Relaxed structures: Pnma PtSi(101) on Pnma YScO3(100)

3 cells of PtSi(101) on 2 of YScO3(100), with [10-1] along [010]; the film is strained by +0.1% and −3.4% in the plane and +1.3% along its normal. The learned potential PET-MAD placed the film on the substrate, for up to three pairs of terminations. DFT then relaxed up to 6 Å on each side of the interface, with the rest of the substrate held and the rest of the film rigid, and the same atoms of each slab alone.

The interface (84 O, 36 Pt, 28 Sc, 36 Si and 28 Y atoms), relaxed in r2SCAN+rVV10:
212
Lattice="0 7.8883 0 -10.8338 0 0 0 0 44.8" pbc="T T F"
O -7.402 0.138 6.6
O -1.985 0.138 6.6
O -7.402 3.809 6.598
O -1.985 3.809 6.598
O -10.26 1.974 7.046
O -4.843 1.974 7.046
Y -8.038 5.918 7.272
Y -2.621 5.918 7.272
Sc -5.586 0.116 7.456
Sc -0.169 0.116 7.456
Sc -5.587 3.831 7.455
Sc -0.17 3.831 7.455
Y -8.18 1.975 7.61
Y -2.763 1.975 7.61
O -5.923 5.918 7.609
O -0.506 5.918 7.609
O -9.261 4.487 8.555
O -3.844 4.487 8.555
O -9.26 7.346 8.555
O -3.843 7.346 8.555
O -6.433 0.506 9.204
O -1.016 0.506 9.204
O -6.435 3.435 9.202
O -1.018 3.435 9.202
O -8.845 1.973 9.877
O -3.428 1.973 9.877
Y -10.686 5.917 9.87
Y -5.269 5.917 9.87
Sc -8.161 0.02 10.239
Sc -2.744 0.02 10.239
Sc -8.161 3.925 10.24
Sc -2.744 3.925 10.24
O -7.448 5.917 10.487
O -2.031 5.917 10.487
Y -5.531 1.973 10.63
Y -0.114 1.973 10.63
O -9.79 4.484 11.385
O -4.373 4.484 11.385
O -9.788 7.349 11.385
O -4.371 7.349 11.385
O -7.1 0.532 11.996
O -1.683 0.532 11.996
O -7.1 3.413 11.996
O -1.683 3.413 11.996
Y -8.228 5.916 12.734
Y -2.811 5.916 12.734
O -10.132 1.972 12.772
O -4.715 1.972 12.772
Sc -5.417 0 13.098
Sc 0 0 13.098
Sc -5.417 3.944 13.098
Sc 0 3.944 13.098
O -6.119 5.916 13.424
O -0.702 5.916 13.424
Y -8.023 1.972 13.462
Y -2.606 1.972 13.462
O -9.151 4.476 14.199
O -3.734 4.476 14.199
O -9.151 7.357 14.199
O -3.734 7.357 14.199
O -6.442 0.532 14.854
O -1.025 0.532 14.854
O -6.442 3.413 14.854
O -1.025 3.413 14.854
O -8.827 1.972 15.629
O -3.41 1.972 15.629
Y -10.731 5.916 15.591
Y -5.314 5.916 15.591
Sc -8.125 0 15.955
Sc -2.708 0 15.955
Sc -8.125 3.944 15.955
Sc -2.708 3.944 15.955
Y -5.519 1.972 16.319
Y -0.103 1.972 16.319
O -7.423 5.916 16.281
O -2.006 5.916 16.281
O -9.809 4.476 17.057
O -4.392 4.476 17.057
O -9.809 7.357 17.057
O -4.392 7.357 17.057
O -7.1 0.532 17.711
O -1.683 0.532 17.711
O -7.1 3.413 17.711
O -1.683 3.413 17.711
Y -8.228 5.916 18.449
Y -2.811 5.916 18.449
O -10.132 1.972 18.487
O -4.715 1.972 18.487
Sc -5.417 0 18.813
Sc 0 0 18.813
Sc -5.417 3.944 18.813
Sc 0 3.944 18.813
O -6.119 5.916 19.139
O -0.702 5.916 19.139
Y -8.023 1.972 19.177
Y -2.606 1.972 19.177
O -9.151 4.476 19.914
O -3.734 4.476 19.914
O -9.151 7.357 19.914
O -3.734 7.357 19.914
O -1.038 0.533 20.548
O -6.459 3.378 20.534
O -6.453 0.514 20.55
O -1.042 3.415 20.569
Y -10.733 5.92 21.307
Y -5.306 5.938 21.277
O -8.825 1.96 21.361
O -3.397 1.981 21.374
Sc -8.129 0.009 21.628
Sc -2.691 0.018 21.672
Sc -8.11 3.932 21.667
Sc -2.702 3.938 21.68
Y -5.537 1.927 22.039
O -7.431 5.91 21.956
O -2.025 5.924 21.979
Y -0.125 1.956 22.053
O -9.817 4.459 22.736
O -4.424 4.469 22.737
O -4.415 7.408 22.725
O -9.818 7.408 22.753
O -7.014 3.274 23.326
O -7.057 0.427 23.437
O -1.619 0.574 23.401
O -1.659 3.449 23.485
Y -8.195 6.127 24.087
O -10.224 1.994 24.198
Y -2.672 5.937 24.158
O -4.828 1.973 24.257
Sc -5.459 4.017 24.393
Sc -10.761 3.999 24.494
Sc -5.244 7.817 24.532
Sc -10.798 7.854 24.588
O -0.582 5.914 24.712
O -6.084 5.952 24.746
Y -8.174 1.831 24.779
Y -2.742 1.928 24.906
O -8.722 4.212 25.227
O -3.414 7.644 25.306
O -3.615 4.249 25.366
O -9.009 7.65 25.398
Si -8.193 4.335 26.817
Si -4.001 4.509 26.995
Pt -6.169 5.633 27.111
Pt -0.659 2.293 27.489
Si -0.608 4.721 27.516
Pt -7.717 2.204 27.698
Pt -9.426 6.171 27.651
Pt -2.534 6.204 27.741
Pt -4.247 2.251 27.796
Si -7.609 7.754 28.241
Si -0.587 7.874 28.229
Si -4.303 7.797 28.385
Si -9.626 2.06 29.062
Si -2.357 2.059 29.116
Si -6.028 1.906 29.272
Si -6.07 5.146 29.389
Si -9.544 5.216 29.756
Si -2.445 5.229 29.839
Pt -0.58 3.704 30.028
Pt -9.66 7.647 30.007
Pt -7.792 3.663 30.149
Pt -6.014 7.424 30.084
Pt -2.341 7.665 30.067
Pt -4.262 3.731 30.154
Pt -9.64 2.003 31.63
Pt -2.372 2.03 31.635
Pt -6.006 1.97 31.691
Pt -0.597 5.94 31.665
Pt -7.861 5.956 31.689
Pt -4.152 5.971 31.711
Si -7.833 0.419 31.801
Si -4.178 0.434 31.818
Si -0.58 0.42 31.813
Si -7.813 3.629 32.515
Si -4.202 3.629 32.515
Si -0.591 3.629 32.515
Si -9.619 5.673 33.28
Si -6.007 5.673 33.28
Si -2.396 5.673 33.28
Si -9.614 1.003 33.975
Si -6.003 1.003 33.975
Si -2.392 1.003 33.975
Pt -9.626 3.369 34.109
Pt -6.015 3.369 34.109
Pt -2.404 3.369 34.109
Pt -7.806 7.31 34.168
Pt -4.195 7.31 34.168
Pt -0.583 7.31 34.168
Pt -7.822 1.772 35.692
Pt -4.21 1.772 35.692
Pt -0.599 1.772 35.692
Pt -9.607 5.663 35.695
Pt -5.996 5.663 35.695
Pt -2.385 5.663 35.695
Si -7.802 4.145 36.021
Si -4.191 4.145 36.021
Si -0.58 4.145 36.021
Si -7.813 7.397 36.659
Si -4.201 7.397 36.659
Si -0.59 7.397 36.659
Si -9.621 1.595 37.511
Si -6.01 1.595 37.511
Si -2.399 1.595 37.511
Pt -9.62 7.175 38.126
Pt -6.009 7.175 38.126
Pt -2.398 7.175 38.126
Pt -7.816 3.253 38.173
Pt -4.204 3.253 38.173
Pt -0.593 3.253 38.173
Si -9.617 4.799 38.302
Si -6.006 4.799 38.302
Si -2.394 4.799 38.302

The strained slab of Pnma PtSi(101) alone (36 Pt and 36 Si atoms), relaxed in r2SCAN+rVV10:
72
Lattice="0 7.8883 0 -10.8338 0 0 0 0 25.6" pbc="T T F"
Si -7.841 4.454 7.153
Si -4.312 4.662 7.583
Si -0.54 4.662 7.582
Pt -9.422 6.05 7.705
Pt -6.262 6.051 7.706
Pt -2.425 6.121 7.708
Pt -7.845 2.209 7.771
Pt -4.258 2.265 7.863
Pt -0.598 2.266 7.863
Si -4.194 7.808 8.411
Si -0.662 7.808 8.411
Si -7.845 7.829 8.486
Si -9.611 1.978 9.268
Si -6.078 1.978 9.267
Si -2.428 1.963 9.271
Si -9.611 5.204 9.879
Si -6.071 5.205 9.88
Si -2.424 5.25 9.871
Pt -4.221 3.745 10.232
Pt -0.625 3.745 10.232
Pt -9.697 7.562 10.182
Pt -5.998 7.563 10.183
Pt -7.84 3.669 10.271
Pt -2.431 7.587 10.266
Pt -9.655 2.014 11.763
Pt -6.025 2.014 11.763
Pt -2.423 2.06 11.77
Pt -7.848 5.984 11.81
Pt -4.235 5.976 11.832
Pt -0.629 5.976 11.832
Si -7.842 0.445 11.94
Si -4.22 0.452 11.951
Si -0.63 0.452 11.951
Si -7.847 3.652 12.646
Si -4.235 3.652 12.646
Si -0.624 3.652 12.646
Si -9.652 5.696 13.411
Si -6.041 5.696 13.411
Si -2.429 5.696 13.411
Si -9.648 1.026 14.106
Si -6.036 1.026 14.106
Si -2.425 1.026 14.106
Pt -9.659 3.392 14.241
Pt -6.048 3.392 14.241
Pt -2.437 3.392 14.241
Pt -7.839 7.333 14.299
Pt -4.228 7.333 14.299
Pt -0.617 7.333 14.299
Pt -7.855 1.795 15.823
Pt -4.244 1.795 15.823
Pt -0.633 1.795 15.823
Pt -9.641 5.686 15.826
Pt -6.03 5.686 15.826
Pt -2.418 5.686 15.826
Si -7.836 4.168 16.152
Si -4.224 4.168 16.152
Si -0.613 4.168 16.152
Si -7.846 7.42 16.791
Si -4.235 7.42 16.791
Si -0.624 7.42 16.791
Si -9.655 1.618 17.642
Si -6.044 1.618 17.642
Si -2.432 1.618 17.642
Pt -7.849 3.276 18.304
Pt -4.238 3.276 18.304
Pt -0.627 3.276 18.304
Pt -9.653 7.198 18.257
Pt -6.042 7.198 18.257
Pt -2.431 7.198 18.257
Si -9.65 4.822 18.434
Si -6.039 4.822 18.434
Si -2.428 4.822 18.434
